Relaxed structures: amorphous BPO4 on GaN

The learned potential PET-MAD made the insulator by melting and quenching. DFT then relaxed each cell, the stacks only partly.

A cell of the glass alone (20 B, 80 O and 20 P atoms), relaxed in r2SCAN:
120
Lattice="12.7181 0.1625 -0.1936 0.1625 12.3393 -0.0916 -0.1936 -0.0916 13.218" pbc="T T T"
O 5.209 3.81 -0.025
O 3.339 5.617 0.049
B 12.812 11.044 -0.028
O 7.956 6.256 0.065
O 1.544 10.622 0.2
O 5.053 11.569 0.317
B 6.702 6.688 0.438
O 12.441 12.23 0.633
P 9.383 6.223 0.682
O 12.195 9.813 0.733
O 10.038 7.466 1.031
B 2.928 5.694 1.479
O 6.397 7.392 1.52
O 1.795 4.856 1.73
O 9.261 5.101 1.75
O 2.43 7.112 1.756
O 9.964 10.129 1.815
O 7.85 9.194 1.908
P 5.027 11.851 1.868
O 4.402 1.033 1.964
O 2.837 2.741 1.959
B 1.751 3.562 2
P 11.479 10.041 2.034
B 12.545 12.432 1.996
O 0.487 2.975 2.221
O 4.083 5.435 2.308
B 6.792 8.437 2.316
O 3.803 11.057 2.386
O 6.303 11.591 2.525
O 11.61 1.287 2.576
B 3.366 1.678 2.57
O 10.838 3.577 2.56
B 8.838 9.8 2.571
O 1.068 0.146 2.708
B 9.924 4.55 2.814
O 11.999 11.258 2.794
P 12.052 2.694 2.924
O 11.742 6.218 2.939
O 11.716 8.819 3.006
P 2.437 7.714 3.141
O 2.602 9.193 3.161
O 5.984 8.678 3.359
B 4.27 5.929 3.525
P 12.201 7.444 3.579
B 3.442 10.374 3.635
O 8.48 7.1 3.723
O 2.919 1.237 3.828
O 1.051 7.423 3.88
O 8.908 10.134 3.887
O 3.489 6.995 4.03
P 1.77 0.203 4.061
O 9.441 4.739 4.084
O 5.397 5.544 4.244
B 5.732 9.627 4.311
O 12.413 2.917 4.391
O 2.469 11.198 4.4
O 4.486 10.071 4.503
O 2.813 4.383 4.558
P 8.777 6.048 4.684
O 11.748 7.57 5.068
O 0.866 0.688 5.187
O 6.713 10.11 5.16
P 8.25 10.051 5.316
O 7.531 5.466 5.468
P 6.014 5.985 5.607
B 0.397 1.988 5.679
O 9.784 6.359 5.836
O 8.595 11.541 5.784
P 2.215 4.12 5.863
B 11.097 6.708 5.928
O 5.838 7.352 6.043
O 1.583 2.762 6.12
O 1.099 5.21 6.205
O 8.814 9.02 6.168
O 12.214 1.958 6.555
O 5.527 4.889 6.643
O 9.361 1.255 6.907
O 11.784 6.156 6.96
P 8.213 0.135 7.133
O 3.237 4.236 7.081
B 0.27 5.422 7.271
O 6.848 0.522 7.417
B 4.513 4.519 7.443
B 12.368 1.368 7.751
B 10.072 0.574 7.918
O 9.339 11.905 8.209
O 11.297 0.801 8.4
O 0.872 1.186 8.597
O 0.616 5.004 8.552
O 2.598 11.511 8.74
O 4.855 4.312 8.794
O 2.714 6.469 8.892
P 1.813 5.469 9.418
O 12.126 10.192 9.354
P 1.648 0.173 9.521
O 2.519 4.03 9.719
P 4.042 3.964 10.054
O 2.495 1.213 10.382
O 4.402 2.564 10.498
O 0.753 12.015 10.492
P 0.111 10.53 10.707
O 1.179 5.801 10.817
B 3.717 1.389 10.929
O 11.574 4.959 10.853
O 4.313 5.024 11.112
O 10.46 7.352 11.122
O 1.396 9.642 11.092
P 0.29 4.9 11.798
P 10.949 6.16 11.762
O 12.075 10.887 11.84
O 4.373 0.677 11.851
O 3.173 11.13 11.873
O 0.919 3.684 12.256
P 2.303 9.884 12.39
B 4.176 11.856 12.412
O 12.39 6.183 12.568
O 9.979 5.359 12.716
P 4.512 5.017 12.783
O 5.504 6.212 12.802
O 3.102 8.735 12.77

A cell of the glass alone (20 B, 80 O and 20 P atoms), relaxed in r2SCAN:
120
Lattice="12.6241 -0.6413 0.0594 -0.6413 12.3439 0.3263 0.0594 0.3263 12.9072" pbc="T T T"
O 6.818 10.778 0.342
O 0.155 11.074 0.314
O 0.962 7.931 0.536
B 5.043 7.338 0.718
O 9.917 9.612 0.67
B 3.368 0.977 0.783
P 9.861 3.881 0.808
O 2.538 10.255 0.812
O 10.914 2.926 1.039
O 8.384 3.322 0.964
O 3.711 7.98 1.013
O 10.543 7.197 1.124
P 6.193 9.596 1.05
O 4.815 0.589 1.166
O 5.98 2.867 1.215
P 1.179 11.115 1.321
O 2.434 0.108 1.444
O 3.451 2.33 1.447
P 3.435 9.319 1.625
O 4.839 10.078 1.727
O 8.22 7.024 1.843
P 4.885 1.959 1.903
P 7.238 3.468 2.048
O 5.671 7.048 2.022
O 9.815 5.009 2.057
P 9.648 6.516 2.163
O 7.059 9.11 2.236
O 7 4.832 2.493
P 6.944 7.507 2.727
O 0.848 10.387 2.694
O 7.513 2.408 3.116
O 2.893 9.2 3.054
O 5.124 1.973 3.384
B 1.576 9.524 3.473
O 10.002 6.941 3.588
O 12.221 5.642 3.848
B 6.47 2.128 4.172
O 7.105 7.38 4.153
P 11.211 6.351 4.6
O 1.15 8.977 4.591
O 6.752 0.866 4.709
O 6.256 3.221 5.057
O 8.306 4.444 5.313
O 11.563 7.683 5.304
B 0.079 9.083 5.449
B 6.958 4.201 5.596
O 10.362 5.575 5.626
B 7.035 0.4 5.93
B 9.049 5.338 6.005
O 0.08 10.051 6.379
O 6.713 11.406 6.361
O 6.356 5.045 6.555
O 10.378 9.617 6.923
O 7.14 1.173 7.058
O 8.594 5.978 7.126
O 0.89 7.249 7.064
O 0.662 3.291 7.206
B 11.68 9.933 7.175
B 6.975 10.644 7.444
B 1.944 3.692 7.505
O 8.073 9.818 7.452
O 2.172 5.079 7.576
B 9.361 10.211 7.621
O 11.847 0.819 7.663
O 2.9 2.794 7.672
P 7.215 5.485 7.794
O 5.054 1.9 7.902
B 12.389 2.015 8.049
B 6.33 1.582 8.061
P 1.283 6.259 8.054
O 12.029 10.854 8.128
O 6.562 6.856 8.283
O 9.599 11.346 8.383
B 4.02 2.649 8.524
O 6.143 10.68 8.54
O 7.407 4.465 8.81
O 0.017 5.654 8.806
P 11.026 11.845 8.861
O 4.477 3.894 9.09
O 11.937 2.602 9.211
O 2.205 6.829 9.228
O 7.002 1.538 9.305
B 7.008 7.567 9.373
O 9.982 8.649 9.52
B 6.171 10.001 9.701
O 3.445 1.745 9.767
O 6.373 8.673 9.84
O 3.097 9.167 9.778
P -0.052 4.462 9.919
O 11.885 -0.341 9.954
O 8.084 7.059 10.077
B 4.445 4.354 10.331
P 2.428 7.983 10.28
P 9.518 7.589 10.402
O 1.277 4.221 10.476
O 10.422 6.358 10.511
O 4.636 5.66 10.633
P 6.89 1.793 10.806
O 11.396 4.229 10.871
O 0.959 8.236 10.855
O 5.997 10.797 10.886
P 4.002 1.97 11.135
O 5.429 1.275 11.242
O 8.514 10.824 11.237
O 7.763 0.583 11.411
O 7.265 3.063 11.377
O 4.208 3.479 11.43
B 10.966 5.439 11.503
O 3.14 7.278 11.479
B 4.272 6.483 11.637
P 7.241 11.377 11.627
O 9.297 8.077 11.953
O 11.709 8.545 12.123
O 12.107 6.057 12.225
O 3.196 1.331 12.261
P 0.219 8.037 12.252
O 9.887 5.115 12.478
O 5.007 6.597 12.767
P 10.367 8.726 12.906
O 5.937 8.79 13.003

A cell of the glass alone (20 B, 80 O and 20 P atoms), relaxed in r2SCAN:
120
Lattice="12.428 0.8706 -0.3287 0.8706 11.8541 0.0055 -0.3287 0.0055 12.0115" pbc="T T T"
B 1.801 0.437 0.027
B 4.687 4.456 0.107
O 6.119 11.133 0.117
O 6.19 8.578 0.203
P 10.098 12.206 0.319
O 8.715 1.77 0.397
B 7.4 2.426 0.589
O 13.046 10.903 0.631
O 6.363 1.367 0.772
O 12.558 7.608 0.863
O 5.246 4.351 1.365
O 2.831 11.888 1.411
O 7.427 5.776 1.47
O 2.589 6.08 1.709
O 10.547 11.7 1.674
O 7.432 3.209 1.805
O 12.147 1.827 1.924
P 6.725 4.587 1.889
P 1.454 6.919 2.046
O 1.706 8.399 2.304
B 0.835 9.594 2.412
B 10.763 10.53 2.457
P 0.93 0.205 2.579
O 12.006 10.098 2.647
O 9.647 9.941 2.95
O 1.563 10.606 3.127
O 6.389 4.625 3.505
O 0.75 6.397 3.466
O 1.837 0.848 3.717
O 4.988 2.406 3.727
B 9.412 9.51 4.216
O 6.765 0.541 4.332
P 5.51 3.722 4.381
O 8.235 8.777 4.451
P 1.249 6.022 4.85
P 5.788 1.431 4.914
O 4.364 4.551 4.906
O 4.067 9.024 4.908
B 1.581 1.322 4.968
O 2.729 6.276 4.98
O 10.267 9.765 5.218
O 0.827 4.561 5.279
O 0.258 1.208 5.482
O 6.355 2.938 5.455
O 12.706 7.522 5.59
O 2.509 1.927 5.709
B 3.895 5.676 5.696
O 4.951 6.705 5.716
O 4.693 0.931 5.819
O 10.801 5.706 5.942
P 7.902 8.202 5.875
O 1.629 8.916 5.899
O 7.861 6.764 6.026
P 4.928 8.197 5.962
P 12.192 6.035 6.128
O 6.323 8.785 6.07
P 2.957 9.471 6.066
O 3.159 10.943 6.346
B 3.583 1.582 6.613
B 9.937 9.766 6.593
O 10.938 1.9 6.891
O 8.651 9.096 6.883
P 0.008 1.37 7.008
O 3.492 5.281 7.019
O 4.192 2.866 7.121
O 3.955 8.619 7.126
O 10.023 11.098 7.133
O 11.007 8.948 7.345
O 6.984 0.625 7.366
O 0.332 2.793 7.413
O 3.206 0.797 7.713
B 3.084 11.704 7.689
O 0.803 0.348 7.796
O 0.469 5.082 7.814
P 3.605 4.014 7.897
B 10.112 2.2 7.988
B 12.069 9.139 7.97
P 9.082 11.982 7.981
O 9.168 1.335 8.406
B 0.817 3.766 8.444
O 10.361 3.355 8.635
O 2.286 3.69 8.552
O 3.134 10.69 8.724
O 0.737 8.347 8.924
O 4.605 4.301 9.056
O 5.19 6.803 9.127
O 8.939 11.183 9.315
O 0.256 3.589 9.693
B 9.858 3.973 9.753
P 5.35 5.536 9.81
O 6.81 4.987 9.864
B 11.902 5.221 10.146
O 4.845 9.828 10.213
P 3.357 10.287 10.158
O 12.644 10.858 10.183
O 8.662 3.61 10.255
B 1.071 8.782 10.317
O 6.264 0.488 10.397
O 10.593 4.929 10.391
O 2.489 9.066 10.427
B 8.055 11.154 10.408
O 7.264 9.933 10.486
B 7.405 3.942 10.568
O 12.475 6.321 10.762
O 10.747 8.24 10.873
O 4.142 1.497 11.137
O 3.182 11.368 11.19
O 4.781 5.454 11.258
O 0.853 7.736 11.255
P 12.048 7.734 11.276
P 5.999 9.715 11.334
P 12.509 11.75 11.423
O 11.037 12.32 11.384
O 6.682 3.255 11.479
O 0.068 0.268 11.579
P 5.351 0.699 11.602
B 3.078 2.312 11.625
O 8.824 11.208 11.707
O 1.876 1.792 11.821
O 3.355 3.629 11.774

A periodic stack with two interfaces, and hydrogen caps where the channel is cut (21 B, 120 Ga, 18 H, 120 N, 93 O and 21 P atoms), relaxed in r2SCAN:
393
Lattice="9.5674 5.5237 0 -9.5674 5.5237 0 0 0 49.2602" pbc="T T T"
Ga -1.613 8.292 0.024
Ga 1.587 2.775 0.071
Ga 0.005 5.507 0.092
Ga 3.198 5.509 0.056
Ga 6.377 5.537 0.091
Ga -4.778 8.281 0.061
N -3.192 1.853 0.637
N -0.031 1.854 0.645
N -4.798 4.611 0.572
N -0.022 7.378 0.631
N 1.598 10.077 0.577
N -1.581 4.607 0.68
N 1.607 4.588 0.708
N 4.774 4.604 0.692
N 8.007 4.623 0.651
N -3.186 7.332 0.651
N -6.367 7.364 0.657
N 3.19 7.36 0.653
Ga -3.188 1.848 2.585
Ga -0.013 1.845 2.585
Ga -4.787 4.608 2.553
Ga -1.595 4.602 2.6
Ga 1.598 4.599 2.624
Ga 4.777 4.604 2.617
Ga -6.374 7.364 2.597
Ga -3.187 7.354 2.589
Ga -0.002 7.373 2.585
Ga 3.188 7.368 2.587
Ga -1.583 10.131 2.594
Ga 1.596 10.115 2.555
N 0 0 3.237
N -4.784 2.762 3.237
N -1.595 2.762 3.237
N 1.595 2.762 3.237
N 4.784 2.762 3.237
N -6.378 5.524 3.237
N -3.189 5.524 3.237
N 0 5.524 3.237
N 3.189 5.524 3.237
N 6.378 5.524 3.237
N -1.595 8.286 3.237
N 1.595 8.286 3.237
Ga 0 0 5.194
Ga -4.784 2.762 5.194
Ga -1.595 2.762 5.194
Ga 1.595 2.762 5.194
Ga 4.784 2.762 5.194
Ga -6.378 5.524 5.194
Ga -3.189 5.524 5.194
Ga 0 5.524 5.194
Ga 3.189 5.524 5.194
Ga 6.378 5.524 5.194
Ga -1.595 8.286 5.194
Ga 1.595 8.286 5.194
N -3.189 1.841 5.835
N 0 1.841 5.835
N 3.189 1.841 5.835
N -7.973 4.603 5.835
N -4.784 4.603 5.835
N -1.595 4.603 5.835
N 1.595 4.603 5.835
N 4.784 4.603 5.835
N 7.973 4.603 5.835
N -3.189 7.365 5.835
N 0 7.365 5.835
N 3.189 7.365 5.835
Ga -3.189 1.841 7.792
Ga 0 1.841 7.792
Ga 3.189 1.841 7.792
Ga -7.973 4.603 7.792
Ga -4.784 4.603 7.792
Ga -1.595 4.603 7.792
Ga 1.595 4.603 7.792
Ga 4.784 4.603 7.792
Ga 7.973 4.603 7.792
Ga -3.189 7.365 7.792
Ga 0 7.365 7.792
Ga 3.189 7.365 7.792
N 0 0 8.432
N -4.784 2.762 8.432
N -1.595 2.762 8.432
N 1.595 2.762 8.432
N 4.784 2.762 8.432
N -6.378 5.524 8.432
N -3.189 5.524 8.432
N 0 5.524 8.432
N 3.189 5.524 8.432
N 6.378 5.524 8.432
N -1.595 8.286 8.432
N 1.595 8.286 8.432
Ga 0 0 10.389
Ga -4.784 2.762 10.389
Ga -1.595 2.762 10.389
Ga 1.595 2.762 10.389
Ga 4.784 2.762 10.389
Ga -6.378 5.524 10.389
Ga -3.189 5.524 10.389
Ga 0 5.524 10.389
Ga 3.189 5.524 10.389
Ga 6.378 5.524 10.389
Ga -1.595 8.286 10.389
Ga 1.595 8.286 10.389
N -3.189 1.841 11.029
N 0 1.841 11.029
N 3.189 1.841 11.029
N -7.973 4.603 11.029
N -4.784 4.603 11.029
N -1.595 4.603 11.029
N 1.595 4.603 11.029
N 4.784 4.603 11.029
N 7.973 4.603 11.029
N -3.189 7.365 11.029
N 0 7.365 11.029
N 3.189 7.365 11.029
H -3.189 1.841 12.049
H 0 1.841 12.049
H 3.189 1.841 12.049
H -7.973 4.603 12.049
H -1.595 4.603 12.049
H 4.784 4.603 12.049
H -3.189 7.365 12.049
H 0 7.365 12.049
H 3.189 7.365 12.049
H -3.189 1.841 16.009
H 0 1.841 16.009
H 3.189 1.841 16.009
H -7.973 4.603 16.009
H -1.595 4.603 16.009
H 4.784 4.603 16.009
H -3.189 7.365 16.009
H 0 7.365 16.009
H 3.189 7.365 16.009
N -3.189 1.841 17.029
N 0 1.841 17.029
N 3.189 1.841 17.029
N -7.973 4.603 17.029
N -4.784 4.603 17.029
N -1.595 4.603 17.029
N 1.595 4.603 17.029
N 4.784 4.603 17.029
N 7.973 4.603 17.029
N -3.189 7.365 17.029
N 0 7.365 17.029
N 3.189 7.365 17.029
Ga 0 0 17.669
Ga -4.784 2.762 17.669
Ga -1.595 2.762 17.669
Ga 1.595 2.762 17.669
Ga 4.784 2.762 17.669
Ga -6.378 5.524 17.669
Ga -3.189 5.524 17.669
Ga 0 5.524 17.669
Ga 3.189 5.524 17.669
Ga 6.378 5.524 17.669
Ga -1.595 8.286 17.669
Ga 1.595 8.286 17.669
N 0 0 19.626
N -4.784 2.762 19.626
N -1.595 2.762 19.626
N 1.595 2.762 19.626
N 4.784 2.762 19.626
N -6.378 5.524 19.626
N -3.189 5.524 19.626
N 0 5.524 19.626
N 3.189 5.524 19.626
N 6.378 5.524 19.626
N -1.595 8.286 19.626
N 1.595 8.286 19.626
Ga -3.189 1.841 20.266
Ga 0 1.841 20.266
Ga 3.189 1.841 20.266
Ga -7.973 4.603 20.266
Ga -4.784 4.603 20.266
Ga -1.595 4.603 20.266
Ga 1.595 4.603 20.266
Ga 4.784 4.603 20.266
Ga 7.973 4.603 20.266
Ga -3.189 7.365 20.266
Ga 0 7.365 20.266
Ga 3.189 7.365 20.266
N -3.189 1.841 22.223
N 0 1.841 22.223
N 3.189 1.841 22.223
N -7.973 4.603 22.223
N -4.784 4.603 22.223
N -1.595 4.603 22.223
N 1.595 4.603 22.223
N 4.784 4.603 22.223
N 7.973 4.603 22.223
N -3.189 7.365 22.223
N 0 7.365 22.223
N 3.189 7.365 22.223
Ga 0 0 22.863
Ga -4.784 2.762 22.863
Ga -1.595 2.762 22.863
Ga 1.595 2.762 22.863
Ga 4.784 2.762 22.863
Ga -6.378 5.524 22.863
Ga -3.189 5.524 22.863
Ga 0 5.524 22.863
Ga 3.189 5.524 22.863
Ga 6.378 5.524 22.863
Ga -1.595 8.286 22.863
Ga 1.595 8.286 22.863
N 0 0 24.82
N -4.784 2.762 24.82
N -1.595 2.762 24.82
N 1.595 2.762 24.82
N 4.784 2.762 24.82
N -6.378 5.524 24.82
N -3.189 5.524 24.82
N 0 5.524 24.82
N 3.189 5.524 24.82
N 6.378 5.524 24.82
N -1.595 8.286 24.82
N 1.595 8.286 24.82
Ga -3.193 1.847 25.439
Ga -1.583 4.603 25.435
Ga -6.374 7.365 25.428
Ga -3.194 7.359 25.423
Ga 1.591 10.125 25.439
Ga 0.004 1.829 25.492
Ga -4.79 4.594 25.455
Ga 1.593 4.619 25.48
Ga 4.787 4.615 25.472
Ga 7.985 4.613 25.477
Ga -0.014 7.374 25.511
Ga 3.192 7.364 25.461
N 3.208 1.856 27.349
N 1.605 10.119 27.334
N -3.182 1.875 27.355
N -4.798 4.585 27.42
N -1.552 4.6 27.359
N 4.823 4.633 27.446
N 8.02 4.644 27.444
N 1.597 4.655 27.442
N -3.23 7.31 27.354
N 3.208 7.34 27.391
N 0.022 1.82 27.537
N -0.088 7.42 27.527
Ga -3.18 5.48 27.924
Ga -1.597 2.773 27.963
Ga 1.644 2.792 28.017
Ga 4.791 2.771 27.986
Ga -6.379 5.545 27.965
Ga 3.221 5.539 28.075
Ga 6.434 5.564 28.068
Ga 1.622 8.232 28.087
Ga -1.755 8.348 28.066
Ga 4.77 8.275 28.068
Ga 0.086 10.981 28.133
Ga 0.024 5.567 28.159
O -2.927 8.874 29.485
O 2.59 8.961 29.515
O 1.969 2.978 29.781
O -3.059 5.278 29.778
O 6.871 6.178 29.778
O 1.299 6.773 29.76
O 4.389 2.861 29.902
O -0.529 5.031 29.876
O -6.567 5.808 29.855
O 5.165 8.063 29.883
O -1.931 3.035 30.04
O 3.499 5.687 29.961
O 0.618 10.508 29.968
P -7.479 4.652 30.308
B -3.875 8.786 30.437
B 3.069 2.935 30.511
P -1.861 4.622 30.451
P -3.188 1.882 30.568
P 2.341 6.319 30.768
O 5.761 3.565 31.73
O 1.727 5.219 31.69
O 2.82 7.414 31.74
O -7.234 4.271 31.795
O 3.006 3.044 31.871
O -2.905 6.948 31.887
O -3.146 1.817 32.009
O -1.88 4.81 31.966
B 3.121 8.686 32.252
B -3.432 8.061 32.572
B -2.251 6.042 32.677
P 2.309 4.131 32.79
O -5.484 3.304 33.124
O 0.966 3.51 33.271
O 3.243 4.706 33.73
O -1.951 6.24 33.936
O -3.572 8.087 33.868
O -3.343 3.475 34.14
B -4.646 3.808 34.131
B 0.182 3.984 34.403
B -2.254 2.816 34.643
O -1.015 3.416 34.563
B -2.739 7.259 34.751
O -5.197 4.723 34.975
O -2.307 1.536 35.125
O 0.741 4.981 35.123
B 6.279 6.142 35.42
O 4.955 6.501 35.436
O -1.877 8.167 35.47
O 6.624 4.833 35.632
O -3.591 6.525 35.642
O 2.622 6.297 35.83
B 1.823 5.195 35.962
B -2.168 9.331 36.055
P -4.338 5.337 36.23
B 3.899 6.49 36.292
O -3.632 4.253 36.906
O 2.055 4.306 36.973
O -5.485 6.076 37.022
O 0.897 10.03 37.058
O -1.564 9.544 37.343
O 4.201 6.797 37.606
O -2.034 6.461 37.938
P -0.175 9.204 37.88
O 0.139 5.149 38.036
O 0.184 7.718 37.963
B 1.28 4.272 38.108
B -8.637 5.393 38.221
O 1.383 1.063 38.309
B -5.607 6.424 38.354
P -0.696 6.339 38.471
O 3.435 2.066 38.754
O 1.36 3.343 39.048
P 3.633 6.617 39.065
O 0.155 10.108 39.129
B 2.041 2.099 39.174
O 2.256 6.168 39.158
O -5.251 5.419 39.257
O 4.693 5.642 39.698
O 3.92 8.014 39.75
O -0.534 6.459 40.027
O -1.682 8.532 40.026
O 6.916 5.172 40.24
B 5.91 6.08 40.191
B -4.496 2.783 40.466
O 6.092 7.393 40.528
O 1.906 1.626 40.61
B -2.54 9.41 40.638
P -4.588 5.518 40.675
O -3.379 6.33 40.712
B -1.242 7.412 40.708
O -4.365 4.016 41.054
P 2.951 1.838 41.709
O -5.725 6.004 41.678
O 3.683 3.088 41.816
O -3.205 8.959 41.751
O -1.287 7.376 42.078
O 4.336 7.11 42.779
P -2.515 8.022 42.815
O 1.433 5.566 42.948
O 2.109 1.566 43.089
O 5.972 5.384 43.641
O -3.33 7.173 43.644
O -1.743 9.221 43.64
P 4.68 6.273 43.908
P 2.019 5.102 44.175
O 3.609 5.163 44.323
P 2.47 2.174 44.499
P 7.137 4.769 44.54
O 1.713 3.598 44.592
O 3.833 2.213 44.967
O 8.025 5.717 45.169
O 5.012 6.929 45.297
O 1.501 1.235 45.396
O 1.551 6.005 45.433
O 3.497 8.99 45.373
O 6.255 3.837 45.507
O -1.288 4.683 45.549
O -3.531 3.618 45.654
P -4.878 2.872 45.947
P -2.286 4.213 46.492
P 1.579 1.074 46.955
P 1.591 6.174 46.981
P 6.327 3.743 47.051
O 0.34 0.296 47.416
O -1.853 3.027 47.433
O -2.962 5.297 47.416
O -6.719 5.847 47.397
O 1.56 7.661 47.379
O 4.68 8.051 47.448
O 1.587 2.513 47.504
O 5.092 2.967 47.505
O 0.354 5.479 47.549
O 2.89 5.51 47.48
O -1.942 8.553 47.467
O 6.307 5.194 47.552
Ga 0.014 0.019 49.239
Ga -1.61 2.795 49.219
Ga -6.392 5.536 49.213
Ga -3.156 5.501 49.211
Ga 1.597 8.22 49.191
Ga 4.777 8.274 49.242
